Relaxed structures from a DFT study of interstitial Cl in ScAl7N8 (Cm)

They can include metastable forms and reference structures, such as a clean host or a free molecule. Learned potentials proposed many of the starting structures, and made any amorphous part.

A periodic cell (Al56ClN64Sc8, charge +3, atomic moments summing to 1.4 μB), relaxed in r2SCAN:
129
Lattice="-10.0372 -6.3218 -0.0035 10.0372 -6.3218 0.0035 0.0141 -6.3218 10.9645" pbc="T T T"
N 2.008 -9.486 0.024
N -7.963 -6.319 0.003
Al -5.012 -6.337 0.005
Al 5.087 -6.332 0.013
N 7.015 -6.325 0.014
Al 0.002 -3.151 0.006
Sc -0.001 -0.011 0.007
Al 2.662 -4.757 0.595
Al -2.583 -4.73 0.793
Al -2.455 -11.061 0.94
Al 2.574 -11.083 0.94
N -0.59 -8.04 0.904
Al -7.493 -7.887 0.927
Al -2.474 -7.947 0.9
Al 2.558 -7.884 0.927
Al 7.563 -7.909 0.942
N -0.699 -4.63 0.911
N -0.567 -10.979 0.991
N -5.629 -7.821 0.968
N 4.418 -7.782 0.994
N -5.561 -4.836 0.988
N 4.448 -4.832 0.969
N -0.583 -1.685 1
Al 0.057 -8.16 2.588
N -3.101 -11.086 2.747
Al 0.048 -11.084 2.742
N -3.139 -7.966 2.693
Al -5.01 -7.91 2.702
Al 5.043 -7.86 2.732
N 6.919 -7.832 2.746
Al 5.041 -4.766 2.745
Al -4.963 -4.732 2.733
N -2.94 -4.727 2.744
Cl 1.824 -4.704 2.727
Al -0.804 -4.546 2.688
Al 0.026 -14.191 2.751
N 1.964 -11.049 2.752
N 1.918 -7.957 2.769
N -8.084 -7.877 2.767
N -0.83 -6.604 3.292
N -0.64 -9.538 3.541
N -5.564 -6.315 3.537
Al 2.55 -12.598 3.645
Al -2.524 -9.514 3.63
Al -2.753 -6.422 3.632
N 4.364 -6.321 3.57
N -0.758 -3.005 3.58
Al -2.43 -12.62 3.658
N -0.514 -12.629 3.667
N -5.529 -9.478 3.679
Al 2.612 -9.534 3.675
N 4.537 -9.477 3.667
Al 7.403 -9.343 3.721
Al -7.34 -9.19 3.84
Al 2.577 -6.594 3.839
N -0.226 -5.798 4.109
Sc -4.975 -12.64 5.507
N -2.919 -12.641 5.483
Al 0.052 -12.644 5.511
N 2.025 -12.645 5.493
Sc 4.978 -12.638 5.53
N -7.978 -9.476 5.522
Al -4.927 -9.479 5.539
N -2.996 -9.475 5.491
Sc 0.003 -9.473 5.479
N 2.085 -9.473 5.483
Al 5.05 -9.482 5.549
N 6.985 -9.475 5.541
Sc 10.012 -9.499 5.486
N -2.968 -6.318 5.466
N 2.048 -6.336 5.608
Al 0.17 -6.263 5.897
Al -2.443 -14.202 6.445
Al -2.432 -11.075 6.43
Al 2.551 -11.045 6.443
Al -2.457 -7.877 6.426
Al 2.55 -14.226 6.472
N -0.556 -14.139 6.464
N -0.548 -11.148 6.465
Al 7.559 -11.075 6.455
Al -7.418 -11.015 6.477
N -5.558 -10.962 6.473
N 4.428 -10.959 6.494
N -5.604 -8.009 6.473
Al 2.597 -7.959 6.499
N 4.458 -7.989 6.487
N -0.572 -7.806 6.503
N -0.6 -4.772 6.595
Al -4.964 -14.242 8.241
N -3.063 -14.245 8.239
Al 0.034 -14.208 8.233
N 1.937 -14.219 8.248
Al 0.033 -11.082 8.233
N 1.943 -11.076 8.247
N 6.951 -11.055 8.25
Al -4.961 -11.045 8.239
N -3.06 -11.049 8.233
Al 5.053 -11.044 8.25
Al -4.975 -7.919 8.231
N -3.072 -7.903 8.221
Al 0.046 -17.37 8.314
N -8.085 -11.076 8.251
Al 0.026 -7.903 8.277
N 1.933 -7.885 8.258
N -0.62 -12.645 9.027
N -5.637 -9.482 9.013
N 4.391 -9.479 9.039
N -0.609 -6.322 9.046
Al -2.423 -15.814 9.129
Al 2.525 -15.804 9.126
Al -2.502 -12.652 9.1
Al 2.586 -12.666 9.1
Al -7.444 -12.641 9.144
N -5.533 -12.643 9.134
N 4.499 -12.647 9.15
Al 7.541 -12.641 9.124
Al -2.447 -9.469 9.116
N -0.531 -9.489 9.147
Al 2.514 -9.468 9.098
N -0.511 -15.791 9.156
Sc -4.964 -15.79 10.944
N -2.924 -15.831 10.947
Sc 4.982 -15.778 10.95
N 2.055 -12.666 10.923
N -2.992 -9.445 10.931
Al 0.062 -15.841 10.953
N -3.05 -12.679 10.952
Sc -0.022 -12.644 10.952
N 1.97 -9.476 10.952

A periodic cell (Al56ClN64Sc8, charge +5), relaxed in r2SCAN:
129
Lattice="-10.0372 -6.3218 -0.0035 10.0372 -6.3218 0.0035 0.0141 -6.3218 10.9645" pbc="T T T"
N -2.978 -9.491 -0.001
Al 0.043 -9.482 0.035
N 2.001 -9.474 0.01
Al -4.992 -6.327 0.015
N -3.04 -6.32 0.006
N 2.048 -6.315 0.013
N 7.002 -6.32 0.016
Al 0.049 -3.153 0.022
N 1.99 -3.158 0.008
Sc 4.965 -9.522 0.057
Al 5.062 -6.288 0.097
Al 2.542 -11.077 0.924
Al -2.458 -11.049 0.928
Al -7.491 -7.886 0.906
Al -2.468 -7.936 0.885
Al 2.552 -7.873 0.943
Al 7.563 -7.912 0.939
Al -2.478 -4.708 0.898
Al 2.54 -4.748 0.94
N -0.585 -10.964 0.967
N -0.587 -7.989 0.979
N -5.613 -7.8 0.972
N 4.442 -7.809 0.99
N -5.617 -4.864 1.005
N 4.413 -4.826 0.984
N -0.601 -4.64 0.971
N -0.598 -1.677 0.96
N -3.072 -11.078 2.748
Al 0.035 -11.023 2.704
N 1.931 -11.017 2.729
N -8.117 -7.93 2.721
Al -4.993 -7.894 2.702
N -3.087 -7.91 2.71
Al 0.076 -7.926 2.719
Al 5.058 -7.889 2.748
Al -5.002 -4.763 2.749
N -3.095 -4.754 2.722
Al 5.06 -4.804 2.684
Al 0.05 -4.72 2.703
Al 0.015 -1.605 2.701
N 1.965 -7.903 2.756
N 6.959 -7.888 2.751
N 1.937 -4.729 2.76
Al -2.345 -6.331 3.295
Al 2.422 -12.634 3.504
N -0.598 -9.471 3.524
N -5.686 -6.332 3.536
N -0.644 -3.17 3.489
Al -2.422 -12.65 3.611
N -0.5 -12.632 3.615
Al -7.464 -9.482 3.603
N -5.542 -9.521 3.555
Al -2.445 -9.487 3.563
Al 2.602 -9.468 3.639
Al 7.519 -9.478 3.598
Al 2.527 -6.316 3.639
N 4.419 -6.322 3.571
N 4.524 -9.491 3.667
N -0.529 -6.321 3.658
Al -4.805 -9.858 5.191
Al -0.019 -12.547 5.418
Sc 0.04 -9.454 5.44
Sc -0.062 -3.273 5.379
N -2.857 -12.664 5.47
Sc 4.296 -12.692 5.492
N 2.056 -12.596 5.475
N -7.989 -9.454 5.475
N -2.999 -9.54 5.465
Al 5.066 -9.494 5.498
N 7.071 -9.457 5.503
N 2.086 -9.439 5.465
Cl -3.225 -6.388 5.487
Sc 5.075 -6.402 5.483
Al 0.048 -6.349 5.507
N 1.979 -6.309 5.493
N -5.848 -8.577 6.108
Al -2.366 -14.188 6.423
Al 1.743 -14.187 6.442
N -0.324 -14.137 6.434
Al -7.489 -11.064 6.414
Al -2.405 -11.132 6.443
N -5.574 -10.984 6.435
Al 2.577 -7.892 6.43
N -0.537 -11.123 6.459
N 4.428 -10.984 6.464
Al 2.5 -10.922 6.49
N 4.461 -8.018 6.466
N -0.607 -7.819 6.475
N -0.62 -4.878 6.477
Al 7.626 -10.839 6.612
Al -2.377 -8.196 6.608
N -5.855 -7.966 7.095
Al -4.949 -14.24 8.218
N -3.009 -14.239 8.207
Al -9.971 -11.088 8.238
N -8.07 -11.059 8.211
Al -4.947 -11.052 8.223
Al 0.046 -11.064 8.242
N -3.052 -11.03 8.22
Al 0.071 -7.876 8.245
N 1.96 -7.873 8.224
Al -0.032 -14.201 8.334
N 1.908 -14.189 8.286
N 1.947 -11.056 8.263
Al 5.043 -11.025 8.257
N 6.945 -11.037 8.289
N -3.059 -7.924 8.295
Al 5.196 -14.167 8.699
N -0.642 -12.616 9.018
N -5.637 -9.471 9.011
N 4.407 -9.46 9.011
N -0.597 -6.317 9.019
N -0.523 -15.818 9.146
Al 2.486 -15.805 9.136
Al -7.433 -12.638 9.127
N -5.507 -12.625 9.115
Al -2.514 -12.632 9.129
N -0.507 -9.474 9.139
Al 2.525 -9.45 9.133
Al -2.437 -15.792 9.186
Al 2.573 -12.607 9.181
N 4.498 -12.573 9.234
Al 7.59 -12.609 9.161
Al -2.396 -9.522 9.201
N -7.951 -12.636 10.939
Sc -10.016 -12.645 10.957
Sc -0.001 -12.633 10.96
N -2.989 -9.474 10.962
Sc 5.003 -9.481 10.96

A periodic cell (Al56ClN64Sc8, atomic moments summing to 0.8 μB), relaxed in r2SCAN:
129
Lattice="-10.0372 -6.3218 -0.0035 10.0372 -6.3218 0.0035 0.0141 -6.3218 10.9645" pbc="T T T"
Sc -5.033 -9.476 0.005
Al 0.019 -9.485 0.024
N 1.982 -9.483 0.022
Sc 5.003 -9.486 0.012
N -7.974 -6.325 0
Al -4.989 -6.32 0.035
N -3.051 -6.323 0.016
N 2.071 -6.319 0.007
Al 5.052 -6.322 0.037
N 6.995 -6.33 0.023
N -2.967 -3.162 0.006
Al 0.028 -3.157 0.035
N 1.985 -3.154 0.032
Al -2.491 -11.051 0.933
Al 2.545 -11.088 0.94
Al -7.47 -7.882 0.946
Al -2.491 -7.92 0.931
Al 2.549 -7.878 0.938
Al 2.565 -4.755 0.945
Al -2.457 -4.734 0.928
N -0.615 -10.969 0.97
N -0.616 -8.001 0.968
Al 7.559 -7.922 0.956
N -5.591 -7.801 1.004
N 4.43 -7.802 0.986
N -5.611 -4.842 0.994
N 4.445 -4.833 0.994
N -0.573 -4.659 0.964
N -0.593 -1.667 0.984
Al -0.026 -11.071 2.725
N 1.864 -11.093 2.723
Al -9.953 -7.904 2.718
N -8.059 -7.897 2.747
Al -0.023 -7.901 2.721
N 1.861 -7.867 2.716
N -3.041 -4.741 2.722
Al 0.088 -4.743 2.709
N 1.982 -4.735 2.748
Al -4.991 -11.085 2.756
N -3.079 -11.089 2.757
Al 5.037 -11.043 2.766
Al -4.988 -7.866 2.771
N -3.076 -7.889 2.753
Al 5.009 -7.907 2.755
N 6.943 -7.926 2.785
N -0.627 -9.485 3.533
Al 2.396 -9.475 3.5
N 4.231 -9.449 3.531
N -0.466 -3.167 3.462
Al 2.522 -12.636 3.647
Al -2.521 -9.487 3.638
Al 7.712 -9.474 3.593
N -5.628 -6.295 3.587
Al -2.425 -6.319 3.648
N -0.515 -6.311 3.646
Al 2.514 -6.322 3.633
N 4.399 -6.331 3.563
Al -2.456 -12.666 3.663
N -0.548 -12.66 3.651
Al -7.454 -9.477 3.655
N -5.53 -9.48 3.659
Cl 6.033 -10.211 5.167
N 1.932 -12.675 5.467
N -2.926 -12.648 5.502
Al 0.031 -12.639 5.482
Sc 5.067 -12.558 5.532
N -7.937 -9.481 5.482
Al -4.99 -9.477 5.509
N -3.017 -9.49 5.496
Sc 0.004 -9.488 5.463
N 2.117 -9.483 5.474
Al 4.069 -9.52 5.524
Sc 10.036 -9.48 5.487
N -2.836 -6.358 5.497
Sc 5.019 -6.375 5.501
Al 0.049 -6.343 5.489
N 1.978 -6.308 5.475
N 7.891 -9.358 5.56
Al 2.564 -14.237 6.419
Al -2.464 -11.066 6.43
Al -7.48 -11.043 6.423
Al -2.434 -7.912 6.431
Al -2.3 -14.106 6.506
N -0.436 -14.061 6.528
Al 2.328 -11.181 6.528
N -0.557 -11.145 6.474
Al 7.771 -11.121 6.475
N -5.583 -10.991 6.456
N -5.577 -7.967 6.454
N 4.286 -7.98 6.513
N -0.533 -7.841 6.477
Al 2.424 -7.811 6.503
N -0.413 -4.897 6.513
N 4.125 -11.078 6.615
N -3.088 -14.237 8.223
Al -4.981 -11.052 8.222
N -3.068 -11.051 8.241
Al 5.012 -11.043 8.235
N 6.951 -11.046 8.204
Al -4.979 -7.913 8.222
N -3.067 -7.917 8.236
Al 5.035 -7.94 8.219
Al 0.093 -14.196 8.269
N 1.992 -14.204 8.261
Al -9.939 -11.092 8.26
N -8.044 -11.08 8.262
Al -0.04 -11.084 8.277
N 1.838 -11.088 8.332
Al -0.003 -7.882 8.264
N 1.894 -7.879 8.296
N -0.657 -12.662 9.047
N -5.614 -9.483 9.026
N 4.377 -9.482 9.043
N -0.642 -6.309 9.04
Al -2.431 -15.807 9.118
N -0.504 -15.807 9.138
Al 2.546 -15.803 9.136
N -5.522 -12.656 9.145
Al -2.531 -12.651 9.14
Al 7.514 -12.639 9.126
Al 2.489 -9.487 9.143
Al -7.434 -12.644 9.161
Al 2.599 -12.64 9.165
N 4.513 -12.643 9.166
Al -2.454 -9.477 9.152
N -0.549 -9.475 9.164
N -2.954 -15.809 10.941
Sc 0.013 -12.654 10.959
Sc 10.038 -12.643 10.965

A periodic cell (Al56ClN64Sc8, charge +2, atomic moments summing to 0.7 μB), relaxed in r2SCAN:
129
Lattice="-10.0372 -6.3218 -0.0035 10.0372 -6.3218 0.0035 0.0141 -6.3218 10.9645" pbc="T T T"
Sc 0.012 -12.632 0.007
Al 0.047 -9.511 0.007
N 2.009 -9.486 0.031
N -7.951 -6.316 0.009
Al -4.998 -6.33 0.017
N -3.049 -6.344 0
Sc -0.064 -6.305 0.031
Al 5.076 -6.329 0.02
N 7.001 -6.313 0.014
Al -0.002 -3.128 0.004
Al 2.647 -4.754 0.608
Al -2.57 -4.704 0.82
Al -2.46 -11.054 0.945
N -0.587 -8.049 0.921
Al -7.484 -7.881 0.935
Al -2.466 -7.942 0.915
Al 2.539 -7.883 0.944
Al 7.561 -7.895 0.94
N -0.697 -4.576 0.903
Al 2.577 -11.079 0.95
N -0.576 -10.974 1
N -5.617 -7.815 0.979
N 4.404 -7.777 1
N -5.565 -4.833 0.994
N 4.435 -4.828 0.979
N -0.586 -1.648 0.977
Al 0.021 -8.095 2.643
Al 0.014 -14.177 2.736
N -3.127 -7.951 2.711
Al -4.996 -7.889 2.719
Al 5.033 -7.859 2.738
N 6.907 -7.822 2.74
Al -4.958 -4.736 2.744
N -2.989 -4.711 2.742
Cl 1.814 -4.713 2.746
Al -0.745 -4.61 2.716
N -3.106 -11.077 2.754
Al 0.038 -11.066 2.751
N 1.954 -11.046 2.756
N 1.914 -7.96 2.784
N -8.091 -7.873 2.764
Al 5.037 -4.76 2.754
N -0.763 -6.489 3.152
N -5.597 -6.311 3.543
N -0.763 -2.982 3.519
Al 2.535 -12.596 3.65
Al -2.518 -9.505 3.64
N -0.639 -9.533 3.557
Al -2.624 -6.397 3.611
N 4.359 -6.316 3.578
Al -2.435 -12.62 3.659
N -0.52 -12.618 3.666
N -5.531 -9.469 3.683
Al 2.602 -9.532 3.679
N 4.524 -9.473 3.672
Al 7.42 -9.352 3.688
Al -7.346 -9.184 3.841
Al 2.57 -6.6 3.854
N -0.306 -5.695 4.207
Sc -0.05 -3.238 5.421
Al 0.043 -12.664 5.51
Sc -4.982 -12.644 5.515
N -2.923 -12.649 5.487
N 2.012 -12.65 5.497
Sc 5.008 -12.645 5.512
N -7.987 -9.484 5.519
Al -4.929 -9.479 5.544
N -2.999 -9.481 5.501
Sc 0.006 -9.487 5.49
N 2.088 -9.481 5.495
Al 5.063 -9.492 5.544
N 7.001 -9.487 5.526
N -2.944 -6.328 5.454
N 2.068 -6.348 5.628
Al 0.165 -6.28 5.868
Al -2.431 -14.218 6.438
Al -2.433 -11.083 6.435
Al 2.555 -11.057 6.444
Al -2.446 -7.88 6.425
N -0.546 -14.176 6.451
Al 2.54 -14.233 6.469
N -0.552 -11.168 6.473
Al 7.579 -11.088 6.452
Al -7.424 -11.021 6.482
N -5.559 -10.961 6.481
N 4.435 -10.973 6.49
N -5.609 -8.004 6.472
Al 2.604 -7.965 6.507
N 4.47 -8.004 6.493
N -0.563 -7.824 6.514
N -0.589 -4.785 6.627
Al -4.952 -14.248 8.245
N -3.051 -14.248 8.241
Al 0.032 -14.222 8.23
N -3.057 -11.051 8.24
Al 0.034 -11.09 8.242
Al 5.054 -11.051 8.248
N 6.951 -11.057 8.249
Al -4.958 -11.044 8.245
Al -4.978 -7.917 8.23
N -3.074 -7.902 8.221
Al 0.055 -17.373 8.324
N 1.938 -14.224 8.251
N -8.074 -11.077 8.266
N 1.946 -11.079 8.252
Al 0.032 -7.903 8.28
N 1.941 -7.886 8.269
N -0.609 -12.655 9.04
N -5.634 -9.481 9.019
N 4.397 -9.484 9.042
Al -2.417 -15.818 9.135
Al 2.527 -15.804 9.135
Al -2.491 -12.654 9.111
Al 2.574 -12.671 9.112
N -5.521 -12.647 9.141
Al 7.542 -12.641 9.127
Al -2.445 -9.466 9.121
N -0.529 -9.488 9.142
Al 2.519 -9.471 9.104
N -0.609 -6.327 9.055
N -0.507 -15.797 9.171
Al -7.433 -12.642 9.152
N 4.49 -12.649 9.156
N 2.039 -12.663 10.935
N -3.001 -9.43 10.931
Sc -4.97 -15.788 10.952
N -2.932 -15.824 10.952
Sc 4.977 -15.773 10.961
N 1.977 -9.466 10.957

A periodic cell (Al56ClN64Sc8, charge +4, atomic moments summing to 0.7 μB), relaxed in r2SCAN:
129
Lattice="-10.0372 -6.3218 -0.0035 10.0372 -6.3218 0.0035 0.0141 -6.3218 10.9645" pbc="T T T"
Al 0.044 -9.487 0.026
N 1.991 -9.477 0.004
Al -4.997 -6.335 0.009
N -3.039 -6.328 0.005
N 2.046 -6.323 0.013
N 7.005 -6.328 0.022
N -2.988 -3.161 0.002
Al 0.042 -3.162 0.021
N 1.983 -3.168 0.01
Sc 4.98 -9.522 0.052
Al 5.061 -6.304 0.098
Al -2.459 -11.058 0.93
Al 2.54 -11.077 0.911
Al -7.489 -7.898 0.904
Al -2.472 -7.945 0.886
Al 2.55 -7.882 0.943
Al 7.565 -7.921 0.94
Al 2.541 -4.759 0.944
Al -2.474 -4.716 0.897
N -0.586 -10.969 0.961
N -0.591 -7.999 0.978
N -5.613 -7.816 0.96
N 4.436 -7.817 0.998
N -5.621 -4.867 0.986
N 4.414 -4.839 0.99
N -0.598 -4.651 0.973
N -0.597 -1.684 0.963
N -3.069 -11.094 2.747
Al 0.028 -11.027 2.701
N 1.923 -11.018 2.717
N -8.116 -7.944 2.717
Al -5.005 -7.91 2.701
N -3.094 -7.918 2.708
Al 0.066 -7.935 2.718
Al -5.005 -4.77 2.726
N -3.097 -4.757 2.718
Al 5.059 -4.815 2.696
Al 0.049 -4.725 2.708
Al 0.02 -1.618 2.703
N 1.954 -7.911 2.755
Al 5.052 -7.898 2.751
N 6.959 -7.896 2.754
N 1.935 -4.737 2.761
Al -2.355 -6.339 3.296
Al 2.414 -12.641 3.485
N -0.613 -9.479 3.524
N -5.699 -6.336 3.473
N -0.644 -3.176 3.497
Al -2.412 -12.657 3.614
N -0.493 -12.641 3.613
Al -7.453 -9.492 3.615
N -5.534 -9.545 3.558
Al -2.468 -9.499 3.575
Al 2.592 -9.474 3.64
Al 7.521 -9.485 3.604
Al 2.522 -6.324 3.642
N 4.41 -6.338 3.571
N 4.516 -9.505 3.67
N -0.538 -6.329 3.654
Al -4.854 -9.821 5.254
Al -0.006 -12.559 5.424
Sc 4.279 -12.596 5.435
Sc 0.026 -9.457 5.441
Sc -0.034 -3.269 5.389
N -2.838 -12.672 5.469
N 2.046 -12.576 5.457
N -3.006 -9.552 5.469
N -7.98 -9.468 5.469
Al 5.059 -9.478 5.508
N 7.062 -9.456 5.503
N 2.073 -9.432 5.466
Cl -3.227 -6.375 5.481
Sc 5.095 -6.403 5.475
Al 0.039 -6.347 5.507
N 1.963 -6.309 5.493
N -5.722 -8.361 5.993
Al -2.361 -14.194 6.424
Al 1.845 -14.195 6.433
N -0.318 -14.14 6.434
Al -7.466 -11.06 6.413
Al -2.409 -11.135 6.441
N -5.57 -11.029 6.434
Al 2.57 -7.883 6.428
N -0.536 -11.127 6.46
Al 2.49 -10.911 6.501
N 4.417 -10.932 6.493
N 4.449 -8.005 6.468
N -0.621 -7.819 6.476
N -0.625 -4.877 6.476
Al 7.624 -10.835 6.611
Al -2.397 -8.202 6.609
N -5.804 -7.744 7.017
Al -4.958 -14.242 8.219
N -3.015 -14.246 8.206
Al -9.971 -11.094 8.235
N -8.072 -11.068 8.212
Al -4.96 -11.055 8.217
Al 0.04 -11.072 8.244
N -3.055 -11.043 8.221
Al 0.059 -7.881 8.244
N 1.95 -7.88 8.226
Al -0.003 -14.208 8.32
N 1.924 -14.195 8.286
N 1.94 -11.062 8.27
Al 5.036 -11.031 8.266
N 6.942 -11.04 8.29
N -3.076 -7.934 8.298
Al 5.144 -14.201 8.64
N -0.639 -12.631 9.015
N -5.632 -9.502 9.041
N 4.403 -9.46 9.023
N -0.609 -6.321 9.018
N -0.521 -15.822 9.139
Al 2.513 -15.813 9.129
Al -7.432 -12.643 9.125
N -5.508 -12.641 9.119
Al -2.513 -12.642 9.125
N -0.516 -9.48 9.138
Al 2.522 -9.456 9.138
Al -2.433 -15.795 9.181
Al 2.584 -12.617 9.181
Al 7.571 -12.623 9.159
Al -2.411 -9.527 9.196
N 4.506 -12.583 9.251
N -7.957 -12.646 10.939
N -2.958 -15.822 10.961
Sc -0.001 -12.643 10.957
Sc 5.006 -9.497 10.962
Sc 0.014 -6.331 10.957

A periodic cell (Al28ClN32Sc4, charge -1), relaxed in r2SCAN:
65
Lattice="-5.0116 6.3218 5.4805 5.0116 6.3218 -5.4805 -5.0257 6.3218 -5.484" pbc="T T T"
Al -0.009 11.028 -8.244
N -0.636 9.482 -7.382
Al -2.519 9.482 -7.257
N -0.524 12.642 -7.292
Al -2.429 12.673 -7.263
N 1.903 6.412 -5.482
Sc 0.018 9.483 -5.458
N 2.086 9.482 -5.451
Al 0.018 12.572 -5.452
Al 0.018 6.393 -5.449
Al -4.982 9.482 -5.432
N -3.036 9.483 -5.405
N -2.877 12.709 -5.431
Sc -5 12.764 -5.421
Sc -5 18.845 -5.421
Cl -4.098 15.799 -4.604
N -5.581 7.946 -4.545
Al -2.457 7.864 -4.524
Al 2.572 7.912 -4.54
N -5.581 11.019 -4.545
Al -2.456 11.101 -4.524
Al -2.247 14.245 -4.533
N -0.59 7.845 -4.448
N -0.589 11.121 -4.448
N -6.007 14.146 -4.374
N -6.003 17.458 -4.375
Al -4.943 7.859 -2.791
Al -4.943 11.107 -2.791
Al -5.021 14.259 -2.765
N -3.017 4.75 -2.707
N -3.068 7.858 -2.738
Al 0.024 7.924 -2.678
N 1.966 7.916 -2.708
Al 0.025 11.04 -2.678
N -3.068 11.107 -2.739
N -3.016 14.213 -2.704
Al 0.024 4.784 -2.6
N 1.886 4.772 -2.55
N -5.412 9.483 -2.132
N -0.622 6.369 -1.856
Al -7.295 9.483 -1.915
Al -2.583 9.483 -1.925
N -0.621 12.596 -1.858
Al -2.439 3.16 -1.796
N -0.54 3.161 -1.781
Al -2.499 6.314 -1.8
N -0.664 9.482 -1.797
Al -7.439 12.614 -1.782
N -5.534 12.644 -1.81
Al -2.498 12.65 -1.799
N -7.041 9.484 -0.121
Sc -5.058 9.483 -0.056
N -3.109 6.229 -0.003
N -2.91 9.483 0.008
N -7.89 12.58 0.049
Al -1.011 9.481 0.125
Al -2.44 4.73 0.939
Al -7.26 11.044 0.947
N -5.335 7.737 1.075
Al -2.811 7.773 1.057
N -5.338 11.228 1.076
Al -2.807 11.191 1.058
N -3.045 4.728 2.771
Al -4.988 7.859 2.881
N -3.127 7.871 2.931

A periodic cell (Al56ClN64Sc8, charge -1), relaxed in r2SCAN:
129
Lattice="-10.0372 -6.3218 -0.0035 10.0372 -6.3218 0.0035 0.0141 -6.3218 10.9645" pbc="T T T"
Al 0.024 -9.483 0.022
N 2.014 -9.482 0.018
N -7.926 -6.362 0.008
Sc 0.007 -6.251 0.037
N 2.111 -6.282 0.011
Sc 0.007 -0.071 0.037
Al -0.983 -3.162 0.106
Al 2.553 -11.098 0.941
Al -2.463 -11.04 0.924
Al -7.308 -7.93 0.914
Al -2.463 -7.927 0.924
Al 2.553 -7.867 0.941
Al 2.729 -4.714 0.918
Cl 0.938 -3.163 0.866
N -0.554 -10.992 0.97
N -0.554 -7.973 0.97
N 4.462 -7.818 0.985
Al 7.312 -7.764 1.026
N -5.449 -7.75 1.049
Al -2.727 -4.881 1.022
N -5.575 -4.826 0.982
N 4.588 -4.894 1.052
N -0.935 -4.821 1.087
N -0.933 -1.502 1.087
Al 0.037 -11.057 2.74
Al 0.037 -7.908 2.741
Al 0.012 -4.71 2.719
Al 0.012 -1.612 2.72
Al -4.929 -11.094 2.774
N -3.022 -11.082 2.772
N 1.952 -11.054 2.754
Al 4.977 -11.085 2.791
N -8.064 -7.895 2.77
Al -4.929 -7.872 2.775
N -3.022 -7.884 2.772
N 1.951 -7.911 2.755
Al 4.978 -7.881 2.79
N 6.854 -7.875 2.84
N -3.184 -4.77 2.837
N 1.973 -4.749 2.775
N -0.588 -9.483 3.545
N -0.666 -3.161 3.544
Al -2.47 -9.483 3.64
Al 7.491 -9.484 3.649
N -5.659 -6.333 3.571
N 4.378 -6.312 3.574
Al 2.505 -12.653 3.657
Al -2.413 -12.647 3.671
N -0.501 -12.647 3.681
Al -7.432 -9.483 3.655
N -5.502 -9.483 3.669
Al 2.552 -9.483 3.663
N 4.451 -9.483 3.676
Al -2.413 -6.319 3.671
N -0.501 -6.319 3.682
Al 2.505 -6.313 3.658
Sc -4.993 -12.631 5.472
N -2.918 -12.641 5.486
Al 0.052 -12.638 5.521
N 1.989 -12.636 5.513
N -7.96 -9.483 5.481
Al -4.973 -9.483 5.509
N -3.007 -9.483 5.5
Sc 0.001 -9.483 5.491
N 2.068 -9.483 5.489
Al 5.057 -9.483 5.511
N 7.015 -9.483 5.509
Sc -4.993 -6.335 5.471
N -2.919 -6.324 5.486
Al 0.052 -6.327 5.522
N 1.989 -6.33 5.513
Sc 0.009 -3.161 5.46
Al -2.421 -14.209 6.413
Al 2.552 -14.234 6.426
Al -7.486 -11.053 6.423
Al -2.442 -11.084 6.42
Al 2.566 -11.052 6.425
Al 7.616 -11.078 6.417
N 4.448 -10.991 6.431
N 4.449 -7.975 6.431
Al -2.443 -7.882 6.419
Al 2.566 -7.914 6.425
N -0.544 -14.132 6.472
N -0.563 -11.152 6.499
N -5.605 -10.966 6.458
N -5.605 -8 6.457
N -0.564 -7.813 6.499
N -0.544 -4.833 6.472
Al -4.889 -14.219 8.162
N -2.996 -14.21 8.209
Al 0.047 -14.195 8.243
N 1.959 -14.195 8.247
Al -9.99 -11.093 8.24
N -8.079 -11.093 8.243
Al -5.016 -11.066 8.211
N -3.115 -11.074 8.206
Al 5.149 -11.07 8.166
N 7.041 -11.079 8.212
N 1.962 -11.041 8.237
Al -5.016 -7.901 8.211
N -3.115 -7.893 8.205
N 1.962 -7.925 8.238
Al 0.045 -11.044 8.272
Al 0.045 -7.921 8.271
N 4.638 -9.483 8.843
N -5.635 -9.483 9.008
Al -2.555 -9.483 9.015
Al 2.763 -9.483 9.036
Al -2.418 -15.805 9.126
N -0.485 -15.805 9.132
Al 2.506 -15.805 9.119
Al -7.448 -12.68 9.137
N -5.537 -12.663 9.111
Al 7.556 -12.652 9.123
Al -2.481 -12.637 9.12
N -0.595 -12.624 9.055
Al 2.589 -12.608 9.141
N 4.5 -12.625 9.115
N -0.595 -6.341 9.055
N -0.669 -9.482 9.151
N 2.993 -9.482 10.814
N -2.859 -15.805 10.942
Sc 5.001 -15.805 10.943
N -3.092 -12.695 10.924
N 6.946 -12.594 10.928
Sc 5.008 -9.483 10.924
Al -4.991 -12.664 10.959
Al 5.046 -12.624 10.962
N -2.922 -9.483 10.957
